Relaxed structures from a DFT study of interstitial H in amorphous In-Ga-Zn oxide (In:Ga:Zn = 2:1:2)

They can include metastable forms and reference structures, such as a clean host or a free molecule. Learned potentials proposed many of the starting structures, and made any amorphous part.

A periodic cell (Ga14HIn28O91Zn28, charge +1), relaxed in HSE06:
162
Lattice="12.6937 0 0 0 12.6937 0 0 0 12.6937" pbc="T T T"
Zn 12.025 4.339 0.016
O 3.352 11.827 0.001
O 10.083 0.285 0.235
O 3.844 6.079 0.216
In 10.492 9.077 0.238
O 8.932 10.501 0.479
Ga 5.524 5.569 0.565
O 7.274 8.541 0.649
O 0.458 12.573 0.63
H 7.848 9.364 0.665
Zn 5.485 9.243 0.864
In 2.57 4.675 1.113
O 2.854 1.894 1.222
O 2.193 8.735 1.205
In 1.119 10.543 1.256
Ga 4.713 2.076 1.367
O 4.769 3.953 1.448
In 11.598 1.151 1.475
O 5.765 11.216 1.479
Ga 9.144 11.945 1.587
In 8.18 2.739 1.712
In 12.31 7.208 1.681
O 11.851 5.068 1.768
O 10.041 7.682 1.822
O 11.998 9.663 1.792
In 8.137 6.923 1.948
O 7.94 0.683 2.02
O 1.616 6.383 2.121
O 6.147 6.26 2.182
O 10.171 2.662 2.312
O 4.479 8.873 2.589
In 4.035 10.959 2.607
Ga 2.754 7.818 2.748
O 5.124 0.969 2.764
O 10.634 12.22 2.761
O 2.108 11.362 2.942
Ga 6.566 12.309 2.883
Ga 10.684 4.308 2.974
O 0.048 1.65 3.118
In 2.036 1.804 3.117
O 7.03 3.587 3.1
O 2.288 3.873 3.054
O 9.217 5.437 3.204
O 8.147 11.297 3.216
In 5.234 4.706 3.505
Zn 11.345 10.452 3.475
O 7.623 8.138 3.657
In 0.9 5.257 3.755
O 3.808 6.477 3.82
O 12.219 7.035 3.767
Zn 10.249 7.252 3.887
In 5.644 7.667 3.91
In 9.308 0.44 4.11
O 5.254 11.519 4.213
O 1.989 8.542 4.359
O 11.876 4.181 4.482
O 10.301 9.118 4.552
In 8.402 9.796 4.598
O 7.29 0.858 4.774
Zn 12.007 2.145 4.824
Zn 7.027 2.785 4.816
Zn 1.832 10.639 4.774
In 4.803 0.855 4.887
O 2.725 1.046 4.913
O 5.009 3.045 4.877
O 10.093 2.094 5.033
Zn 8.236 5.449 4.99
O 6.338 5.852 4.985
Zn 12.655 8.511 5.013
O 12.578 10.564 5.057
O 1.244 5.752 5.745
O 9.879 6.243 5.672
In 2.989 7.295 5.805
O 4.936 8.288 5.842
O 9.661 11.966 5.793
O 7.219 10.507 6.089
O 0.04 0.945 6.223
O 7.994 3.766 6.194
O 3.036 10.821 6.244
In 11.801 5.469 6.276
In 5.065 10.469 6.304
Zn 4.127 3.784 6.398
Ga 1.777 1.464 6.471
Ga 9.564 2.825 6.576
O 11.95 7.619 6.599
In 11.616 11.757 6.596
In 7.634 12.544 6.61
O 5.427 0.107 6.735
O 2.182 3.245 6.682
Zn 6.1 6.853 6.703
O 3.679 5.63 6.984
O 7.82 7.795 7.144
In 9.942 7.776 7.112
O 10.82 3.888 7.352
Ga 1.928 4.944 7.414
O 2.088 8.15 7.551
O 8.613 1.65 7.707
Zn 2.202 10.158 7.844
O 5.067 3.01 7.927
O 9.851 9.633 7.973
O 2.434 0.904 8.143
In 7.05 3.51 8.109
In 7.751 9.703 8.127
O 0.36 10.877 8.079
Zn 4.527 1.064 8.152
O 6.43 5.564 8.182
Zn 0.328 7.619 8.181
O 0.398 5.615 8.271
O 5.715 10.149 8.262
O 7.98 11.854 8.537
O 11.007 12.353 8.579
O 9.853 6.463 8.95
Zn 7.851 6.707 8.903
Zn 0.853 12.529 8.858
Ga 9.55 0.641 9.019
O 2.706 4.522 9.22
Zn 11.236 10.225 9.202
Zn 2.244 2.576 9.342
In 10.4 4.303 9.334
In 4.65 5.234 9.258
Zn 2.868 7.874 9.31
O 8.347 4.084 9.586
O 3.14 9.877 9.577
O 5.749 1.049 9.686
O 0.435 3.186 9.706
O 4.588 7.22 9.695
O 11.987 8.293 9.67
O 7.248 8.363 9.867
O 10.462 2.131 9.973
Ga 6.898 12.352 9.952
In 5.283 9.234 10.052
In 1.008 5.187 10.382
Ga 10.822 7.076 10.539
O 8.553 0.352 10.641
O 0.544 0.48 10.654
Ga 12.19 2.031 10.687
O 5.519 3.922 10.745
O 1.809 7.162 10.805
O 3.191 1.863 10.881
O 11.477 5.293 10.863
Ga 5.001 2.18 10.96
O 6.159 11.124 11.037
Zn 0.524 8.591 11.2
O 10.941 10.566 11.161
Zn 7.418 4.268 11.275
Zn 2.982 10.455 11.389
Zn 7.647 7.64 11.587
O 9.531 7.811 11.556
Zn 9.378 11.584 11.579
Zn 12.369 11.707 11.674
Zn 9.527 1.827 11.78
O 1.069 10.306 11.815
O 4.395 9.074 11.994
In 2.134 0.76 12.295
O 1.246 4.418 12.303
O 7.069 5.884 12.34
Zn 3.016 7.698 12.336
O 11.704 2.438 12.418
O 12.03 7.67 12.405
O 8.381 3.145 12.468
Zn 5.308 12.1 12.468
O 5.52 1.406 12.569

A periodic cell (Ga14HIn28O91Zn28, charge -1), relaxed in r2SCAN:
162
Lattice="12.6937 0 0 0 12.6937 0 0 0 12.6937" pbc="T T T"
Zn 12.137 4.367 0.091
O 10.037 0.283 0.177
O 3.86 6.354 0.324
In 10.422 9.108 0.258
Zn 6.799 9.923 0.304
O 6.915 8.043 0.45
O 8.771 10.521 0.439
H 8.376 5.536 0.535
Ga 5.631 6.633 0.488
O 0.392 12.594 0.608
O 2.773 1.762 1.204
In 2.711 4.782 1.162
Ga 4.613 2.049 1.337
O 2.33 8.967 1.31
In 1.099 10.659 1.271
O 5.852 11.284 1.357
In 11.55 1.173 1.467
O 4.62 3.864 1.535
Ga 9.097 11.975 1.563
In 8.111 2.846 1.744
In 12.251 7.236 1.722
O 11.852 5.071 1.837
O 11.982 9.726 1.768
In 8.276 6.723 1.889
O 10.101 7.774 1.896
O 7.959 0.746 2.065
O 1.607 6.489 2.106
O 6.148 6.199 2.21
In 4.085 10.693 2.34
O 10.127 2.652 2.352
O 5.165 1.016 2.74
O 10.588 12.215 2.728
Ga 2.802 7.828 2.79
O 4.485 8.741 2.769
O 2.238 11.457 2.889
Ga 6.514 12.329 2.851
O 2.154 3.837 3.01
In 1.958 1.748 3.089
Ga 10.702 4.271 3.059
O 12.656 1.542 3.188
O 8.09 11.284 3.158
O 7.106 3.648 3.255
In 5.211 4.666 3.438
O 9.309 5.445 3.366
Zn 11.332 10.465 3.471
O 7.75 8.038 3.621
In 0.904 5.289 3.754
O 12.218 7.033 3.827
O 3.759 6.407 3.861
In 5.743 7.594 3.943
In 9.274 0.569 4.045
Zn 10.232 7.236 3.981
O 5.207 11.479 4.081
O 1.961 8.569 4.372
O 11.917 4.136 4.532
In 8.411 9.78 4.525
O 10.337 9.128 4.608
Zn 1.894 10.677 4.667
In 4.763 0.838 4.837
O 7.265 0.901 4.797
O 2.681 1.123 4.946
Zn 11.991 2.133 4.902
O 4.95 3.034 4.864
Zn 6.95 2.836 4.979
Zn 12.684 8.54 5.036
O 12.615 10.6 5.001
O 10.066 2.149 5.104
Zn 8.213 5.463 5.099
O 6.309 5.828 5.058
O 9.633 11.978 5.69
O 1.276 5.659 5.795
O 9.92 6.179 5.771
In 3.005 7.297 5.774
O 4.967 8.302 5.911
O 7.217 10.434 6.077
In 5.067 10.48 6.212
O 3.032 10.852 6.192
O 0.014 0.943 6.289
O 7.947 3.817 6.336
In 11.866 5.428 6.337
Ga 1.765 1.448 6.526
Zn 4.243 3.752 6.504
O 12.003 7.61 6.613
In 11.551 11.692 6.561
In 7.639 12.528 6.57
O 5.405 12.628 6.645
Ga 9.518 2.881 6.655
Zn 5.889 6.718 6.841
O 3.77 5.616 6.871
O 2.256 3.177 7.094
O 7.83 7.7 7.129
In 9.985 7.754 7.131
O 10.865 3.856 7.426
Ga 2.082 5.023 7.499
O 2.071 8.191 7.483
O 5.195 2.586 7.695
O 8.587 1.661 7.761
Zn 2.146 10.226 7.763
O 9.932 9.671 7.887
O 0.275 10.811 8.049
O 2.367 0.723 8.14
Zn 4.414 0.795 8.093
In 7.804 9.63 8.058
Zn 0.355 7.652 8.204
In 6.961 3.433 8.328
O 6.36 5.493 8.3
O 0.523 5.658 8.348
O 5.882 10.528 8.507
O 8.153 11.813 8.459
O 11.056 12.417 8.571
Zn 7.908 6.57 8.848
Zn 0.632 12.55 8.804
Ga 9.516 0.601 9.021
O 9.934 6.485 8.985
Zn 2.298 2.653 9.195
Zn 11.266 10.191 9.207
O 4.597 7.398 9.258
Zn 2.806 7.978 9.28
In 10.433 4.312 9.41
O 2.913 4.682 9.355
O 3.118 9.97 9.45
O 5.452 0.565 9.74
O 8.382 4.222 9.668
O 12.015 8.313 9.697
Ga 6.766 11.985 9.718
O 0.492 3.216 9.757
In 4.849 5.453 9.82
O 7.288 8.36 9.751
In 5.302 9.215 10.035
O 10.442 2.129 10.053
O 5.759 3.541 10.342
In 1.109 5.222 10.433
O 8.421 0.334 10.569
O 0.465 0.469 10.64
Ga 10.882 7.079 10.611
Ga 12.19 2.075 10.723
O 3.134 1.944 10.814
Ga 4.967 1.983 10.849
O 1.881 7.254 10.837
O 11.545 5.306 10.931
Zn 0.542 8.626 11.232
O 10.845 10.568 11.159
Zn 2.953 10.499 11.271
O 6.451 10.99 11.258
Zn 7.351 4.308 11.375
Zn 7.683 7.488 11.416
O 6.306 5.965 11.516
Zn 9.249 11.585 11.505
O 9.519 7.82 11.551
Zn 9.331 1.752 11.714
Zn 12.274 11.718 11.676
O 1.037 10.36 11.802
O 4.376 9.184 11.887
In 2.063 0.788 12.2
Zn 5.253 12.146 12.347
O 1.341 4.533 12.372
O 12.012 7.703 12.404
Zn 2.985 7.944 12.419
O 5.465 1.403 12.533
O 11.85 2.477 12.487
O 8.249 3.073 12.46
O 3.336 11.868 12.569

A periodic cell (Ga14HIn28O91Zn28, charge -1), relaxed in HSE06:
162
Lattice="12.6937 0 0 0 12.6937 0 0 0 12.6937" pbc="T T T"
Zn 12.155 4.362 0.08
O 10.038 0.31 0.191
O 3.869 6.335 0.317
In 10.428 9.11 0.261
Zn 6.821 9.948 0.321
O 6.888 8.062 0.449
H 8.37 5.583 0.526
Ga 5.636 6.626 0.476
O 8.789 10.54 0.463
O 0.406 12.574 0.616
O 2.782 1.717 1.245
In 2.703 4.8 1.172
O 2.227 8.868 1.282
In 1.118 10.625 1.256
Ga 4.611 2.044 1.363
O 5.863 11.302 1.39
In 11.568 1.177 1.456
O 4.583 3.853 1.574
Ga 9.116 11.995 1.575
In 12.26 7.249 1.716
In 8.151 2.838 1.753
O 11.838 5.106 1.804
O 11.979 9.748 1.761
In 8.272 6.748 1.887
O 10.095 7.79 1.892
O 7.982 0.754 2.086
O 1.597 6.462 2.13
O 6.146 6.196 2.197
O 10.162 2.691 2.312
In 4.141 10.721 2.422
O 10.596 12.236 2.738
O 5.183 1.018 2.764
Ga 2.772 7.828 2.786
O 4.444 8.751 2.758
O 2.26 11.377 2.875
Ga 6.549 12.359 2.88
O 2.113 3.853 3
Ga 10.704 4.309 3.025
In 1.952 1.795 3.106
O 12.666 1.54 3.174
O 7.119 3.636 3.24
O 8.115 11.302 3.186
In 5.241 4.663 3.43
O 9.305 5.467 3.353
Zn 11.332 10.469 3.473
O 7.694 8.064 3.589
In 0.89 5.304 3.764
O 12.212 7.05 3.812
O 3.765 6.415 3.856
In 5.707 7.587 3.914
Zn 10.237 7.252 3.974
In 9.294 0.533 4.08
O 5.242 11.493 4.108
O 1.948 8.54 4.385
O 11.898 4.162 4.511
In 8.38 9.761 4.512
O 10.305 9.144 4.589
Zn 1.885 10.638 4.664
In 4.763 0.845 4.847
O 7.287 0.881 4.802
O 2.69 1.142 4.941
Zn 11.975 2.154 4.864
O 4.962 3.035 4.858
Zn 6.96 2.817 4.96
O 6.312 5.832 5.034
O 12.607 10.599 5.017
O 10.056 2.157 5.082
Zn 8.216 5.444 5.08
Zn 12.665 8.534 5.056
O 9.674 12.009 5.74
O 1.241 5.649 5.795
O 9.904 6.191 5.768
In 3.017 7.298 5.77
O 4.967 8.307 5.889
O 7.228 10.434 6.08
In 5.083 10.481 6.23
O 3.056 10.823 6.17
O 0.026 0.981 6.264
O 7.948 3.8 6.327
In 11.842 5.427 6.325
Ga 1.773 1.468 6.525
Zn 4.242 3.757 6.495
Ga 9.519 2.868 6.647
O 11.968 7.594 6.621
In 11.608 11.764 6.572
In 7.656 12.516 6.574
O 5.419 12.632 6.637
Zn 5.918 6.726 6.811
O 3.745 5.617 6.853
O 2.264 3.186 7.087
O 7.805 7.707 7.134
In 9.958 7.727 7.158
O 10.844 3.872 7.423
Ga 2.069 5.025 7.489
O 2.057 8.162 7.477
O 8.61 1.64 7.746
O 5.214 2.601 7.686
Zn 2.155 10.184 7.728
O 9.882 9.612 7.938
O 0.309 10.848 8.034
O 2.408 0.744 8.125
Zn 4.458 0.809 8.095
In 7.786 9.629 8.069
Zn 0.335 7.629 8.203
In 6.962 3.446 8.313
O 6.354 5.491 8.296
O 0.522 5.647 8.35
O 5.871 10.511 8.508
O 8.119 11.811 8.466
O 11.02 12.355 8.585
Zn 7.868 6.603 8.856
Zn 0.796 12.497 8.858
Ga 9.512 0.582 9.015
O 9.887 6.466 8.999
Zn 2.315 2.675 9.212
Zn 11.226 10.223 9.199
O 4.597 7.386 9.276
Zn 2.812 7.974 9.275
In 10.412 4.306 9.407
O 2.916 4.691 9.351
O 3.114 9.967 9.425
O 8.375 4.149 9.666
O 11.988 8.313 9.686
Ga 6.761 11.985 9.738
O 5.465 0.579 9.754
O 0.508 3.214 9.764
In 4.85 5.447 9.815
O 7.271 8.368 9.767
In 5.29 9.205 10.034
O 10.46 2.121 10.052
O 5.731 3.544 10.347
In 1.109 5.22 10.425
O 8.436 0.322 10.568
O 0.487 0.463 10.643
Ga 10.864 7.079 10.602
Ga 12.205 2.065 10.712
O 3.13 1.937 10.832
O 1.856 7.249 10.811
Ga 4.959 1.984 10.869
O 11.532 5.305 10.903
Zn 0.514 8.615 11.222
O 10.857 10.571 11.179
Zn 2.947 10.487 11.254
O 6.44 10.995 11.271
Zn 7.336 4.285 11.367
Zn 7.685 7.505 11.438
O 6.317 5.961 11.512
Zn 9.278 11.599 11.53
O 9.522 7.836 11.552
Zn 9.317 1.761 11.696
Zn 12.301 11.707 11.682
O 1.044 10.341 11.795
O 4.343 9.167 11.857
In 2.066 0.789 12.225
O 1.356 4.561 12.366
O 12 7.704 12.413
Zn 2.973 7.911 12.405
Zn 5.245 12.149 12.372
O 11.915 2.463 12.483
O 8.246 3.077 12.476
O 3.333 11.877 12.522
O 5.453 1.412 12.552

A periodic cell (Ga14HIn28O91Zn28, charge -1), relaxed in r2SCAN:
162
Lattice="12.6937 0 0 0 12.6937 0 0 0 12.6937" pbc="T T T"
O 10.074 0.237 0.131
Zn 12.121 4.358 0.081
In 10.384 9.051 0.252
Zn 6.807 9.902 0.312
O 3.822 6.375 0.401
O 8.774 10.502 0.418
O 8.205 4.831 0.514
Ga 5.592 6.679 0.469
O 6.974 8.008 0.468
O 0.401 12.556 0.595
O 2.761 1.736 1.183
In 2.684 4.76 1.163
Ga 4.603 2.042 1.328
O 2.26 8.894 1.265
In 1.073 10.605 1.259
O 5.861 11.28 1.343
In 11.565 1.143 1.451
O 4.582 3.852 1.523
Ga 9.088 11.983 1.525
In 8.16 2.98 1.567
In 12.236 7.193 1.701
O 11.836 5.027 1.84
In 8.24 6.549 1.829
O 10.036 7.636 1.821
O 11.934 9.679 1.758
O 7.97 0.788 2.008
O 1.575 6.449 2.112
O 6.14 6.192 2.18
O 10.11 2.613 2.329
In 4.11 10.717 2.371
O 5.113 0.976 2.72
Ga 2.796 7.801 2.744
O 4.474 8.739 2.722
O 10.581 12.215 2.695
Ga 6.532 12.372 2.821
O 2.225 11.411 2.867
O 2.131 3.807 3.006
In 1.951 1.721 3.072
Ga 10.683 4.229 3.066
O 8.084 11.296 3.108
O 12.646 1.522 3.187
O 7.048 3.539 3.155
In 5.226 4.638 3.41
O 9.263 5.379 3.357
Zn 11.302 10.474 3.455
O 7.752 7.984 3.622
In 0.878 5.261 3.744
O 3.76 6.404 3.828
O 12.166 7.012 3.804
Zn 10.167 7.226 3.922
In 5.732 7.583 3.921
In 9.271 0.645 3.967
O 5.229 11.478 4.083
O 1.94 8.55 4.33
O 11.906 4.118 4.536
In 8.365 9.767 4.455
O 10.299 9.122 4.562
O 7.259 0.9 4.748
Zn 1.879 10.644 4.655
In 4.769 0.844 4.825
O 2.682 1.106 4.929
Zn 11.991 2.11 4.91
Zn 6.986 2.852 4.921
O 4.969 3.021 4.882
Zn 12.656 8.519 4.99
O 12.594 10.578 4.981
O 10.059 2.192 5.08
Zn 8.186 5.492 5.134
O 6.282 5.809 5.051
O 9.642 12.045 5.637
O 9.91 6.175 5.743
In 2.989 7.295 5.733
O 1.276 5.653 5.776
O 4.953 8.304 5.882
O 7.221 10.455 6.034
In 5.068 10.492 6.2
O 3.026 10.841 6.175
O 0.023 0.931 6.291
O 7.924 3.811 6.341
In 11.855 5.421 6.327
Ga 1.777 1.438 6.513
Zn 4.274 3.74 6.517
In 11.525 11.669 6.54
In 7.659 12.544 6.52
Ga 9.505 2.891 6.641
O 11.998 7.597 6.59
O 5.413 12.66 6.64
O 3.782 5.617 6.841
Zn 5.793 6.687 6.855
O 2.273 3.169 7.081
O 7.834 7.733 7.084
In 9.981 7.768 7.081
O 10.847 3.859 7.431
Ga 2.093 5.014 7.472
O 2.06 8.183 7.451
O 8.589 1.677 7.765
O 5.171 2.639 7.81
O 9.961 9.698 7.828
Zn 2.142 10.218 7.751
In 7.818 9.666 7.999
O 0.272 10.802 8.038
O 2.373 0.717 8.133
Zn 4.429 0.809 8.103
Zn 0.355 7.632 8.18
O 6.413 5.482 8.311
O 0.529 5.638 8.324
In 6.99 3.419 8.393
O 8.152 11.826 8.419
O 5.878 10.547 8.468
O 11.065 12.429 8.544
Zn 7.893 6.651 8.8
Zn 0.605 12.563 8.772
Ga 9.519 0.591 9.002
O 9.895 6.465 8.959
O 4.631 7.394 9.116
Zn 2.321 2.643 9.183
Zn 2.826 7.947 9.233
Zn 11.289 10.163 9.182
O 2.929 4.686 9.339
In 10.41 4.293 9.414
O 3.127 9.942 9.434
O 5.482 0.584 9.746
O 12 8.275 9.672
O 7.307 8.42 9.705
Ga 6.769 11.976 9.698
O 0.508 3.19 9.752
O 8.394 4.107 9.811
In 4.866 5.459 9.806
In 5.291 9.21 9.976
O 10.44 2.099 10.079
In 1.107 5.201 10.409
O 5.818 3.582 10.464
O 8.433 0.291 10.551
O 0.466 0.449 10.632
Ga 10.86 7.05 10.585
Ga 12.2 2.058 10.725
O 3.156 1.941 10.807
O 1.883 7.238 10.786
Ga 4.991 2.007 10.856
O 11.544 5.288 10.905
O 10.854 10.52 11.127
Zn 0.525 8.599 11.209
O 6.449 10.966 11.235
Zn 2.963 10.451 11.266
Zn 7.639 7.543 11.369
Zn 7.406 4.453 11.484
O 6.208 6.096 11.451
O 9.49 7.747 11.549
Zn 9.262 11.531 11.47
Zn 9.324 1.697 11.708
Zn 12.271 11.688 11.66
O 4.397 9.102 11.847
O 1.04 10.329 11.781
In 2.081 0.748 12.173
Zn 5.274 12.142 12.329
H 8.131 2.533 12.365
O 1.322 4.542 12.358
O 11.997 7.678 12.385
Zn 2.952 7.915 12.379
O 5.483 1.401 12.537
O 11.824 2.468 12.481
O 3.361 11.839 12.528

A periodic cell (Ga14HIn28O91Zn28, charge -1), relaxed in HSE06:
162
Lattice="12.6937 0 0 0 12.6937 0 0 0 12.6937" pbc="T T T"
O 10.072 0.261 0.143
Zn 12.148 4.348 0.069
In 10.387 9.053 0.254
Zn 6.827 9.924 0.327
O 3.833 6.362 0.389
O 8.791 10.518 0.442
O 8.193 4.83 0.524
Ga 5.598 6.67 0.459
O 6.954 8.021 0.471
O 0.412 12.54 0.6
O 2.772 1.697 1.221
In 2.679 4.787 1.173
In 1.086 10.581 1.249
O 2.219 8.848 1.256
In 11.576 1.147 1.437
Ga 4.603 2.039 1.35
O 5.864 11.292 1.369
Ga 9.101 12.006 1.536
In 8.185 2.989 1.581
O 4.548 3.844 1.566
In 12.235 7.204 1.695
O 11.828 5.063 1.803
In 8.237 6.551 1.822
O 10.02 7.644 1.81
O 11.935 9.693 1.751
O 7.992 0.799 2.034
O 1.567 6.449 2.126
O 6.144 6.189 2.169
O 10.142 2.656 2.28
In 4.146 10.723 2.421
O 5.141 0.989 2.743
O 4.451 8.745 2.734
O 10.585 12.236 2.703
Ga 2.777 7.808 2.752
Ga 6.555 12.394 2.84
O 2.246 11.347 2.853
O 2.084 3.832 2.989
Ga 10.69 4.265 3.025
In 1.942 1.773 3.085
O 8.1 11.311 3.132
O 12.653 1.522 3.166
O 7.066 3.541 3.16
O 9.265 5.397 3.342
In 5.254 4.635 3.408
Zn 11.303 10.483 3.453
O 7.713 8 3.606
In 0.868 5.29 3.752
O 3.762 6.41 3.826
O 12.156 7.029 3.79
Zn 10.163 7.244 3.914
In 5.712 7.573 3.904
In 9.282 0.609 4
O 5.248 11.492 4.097
O 1.926 8.524 4.349
In 8.344 9.752 4.442
O 11.89 4.145 4.508
O 10.276 9.142 4.53
Zn 1.871 10.613 4.646
In 4.763 0.848 4.829
O 7.28 0.883 4.761
O 2.685 1.134 4.922
Zn 11.976 2.138 4.865
Zn 6.986 2.829 4.918
O 4.975 3.021 4.88
O 6.285 5.807 5.031
Zn 12.629 8.518 5.011
O 12.588 10.588 4.993
O 10.05 2.196 5.059
Zn 8.188 5.463 5.109
O 9.891 6.186 5.738
In 3.005 7.298 5.735
O 9.682 12.072 5.681
O 1.238 5.642 5.778
O 4.955 8.308 5.864
O 7.228 10.447 6.033
O 3.046 10.813 6.149
In 5.079 10.494 6.192
O 0.034 0.98 6.261
O 7.927 3.795 6.338
In 11.83 5.421 6.307
Ga 1.786 1.465 6.513
Zn 4.281 3.751 6.516
In 11.597 11.765 6.54
In 7.671 12.524 6.521
Ga 9.507 2.879 6.632
O 11.955 7.582 6.598
O 5.423 12.657 6.624
O 3.756 5.62 6.827
Zn 5.844 6.702 6.83
O 2.284 3.181 7.083
O 7.79 7.717 7.096
In 9.945 7.725 7.123
O 10.827 3.877 7.426
O 2.045 8.153 7.449
Ga 2.079 5.02 7.463
Zn 2.153 10.171 7.713
O 8.61 1.662 7.755
O 5.198 2.647 7.799
O 9.888 9.616 7.892
In 7.786 9.652 8.006
O 0.305 10.839 8.017
O 2.417 0.735 8.112
Zn 4.475 0.818 8.1
Zn 0.33 7.612 8.177
O 6.401 5.47 8.313
O 0.533 5.632 8.332
In 6.996 3.426 8.389
O 8.116 11.821 8.42
O 5.866 10.532 8.471
O 11.022 12.353 8.552
Zn 7.853 6.661 8.821
Zn 0.797 12.494 8.833
Ga 9.51 0.563 8.989
O 9.854 6.443 8.976
O 4.623 7.381 9.139
Zn 2.342 2.671 9.202
Zn 2.823 7.94 9.233
Zn 11.24 10.206 9.162
O 2.935 4.697 9.342
In 10.395 4.284 9.413
O 3.118 9.94 9.411
O 11.971 8.28 9.661
O 7.279 8.42 9.717
Ga 6.761 11.969 9.712
O 5.495 0.593 9.759
O 0.524 3.19 9.758
O 8.391 4.054 9.817
In 4.868 5.453 9.807
In 5.271 9.199 9.969
O 10.458 2.09 10.074
In 1.111 5.203 10.403
O 8.446 0.274 10.544
O 5.798 3.584 10.47
O 0.493 0.44 10.632
Ga 10.844 7.052 10.576
Ga 12.216 2.045 10.708
O 3.156 1.934 10.823
O 1.859 7.24 10.775
Ga 4.987 2.007 10.873
O 11.534 5.289 10.88
O 10.865 10.524 11.144
Zn 0.494 8.593 11.196
O 6.445 10.972 11.248
Zn 2.957 10.444 11.251
O 6.22 6.093 11.448
Zn 7.637 7.569 11.386
Zn 7.397 4.441 11.488
O 9.491 7.763 11.547
Zn 9.284 11.539 11.493
Zn 9.311 1.693 11.682
Zn 12.297 11.677 11.664
O 4.369 9.096 11.819
O 1.047 10.31 11.781
In 2.083 0.755 12.199
Zn 5.269 12.147 12.347
H 8.114 2.517 12.392
O 1.343 4.57 12.352
O 11.984 7.682 12.393
Zn 2.945 7.894 12.374
O 11.901 2.45 12.474
O 3.36 11.855 12.48
O 5.475 1.412 12.555
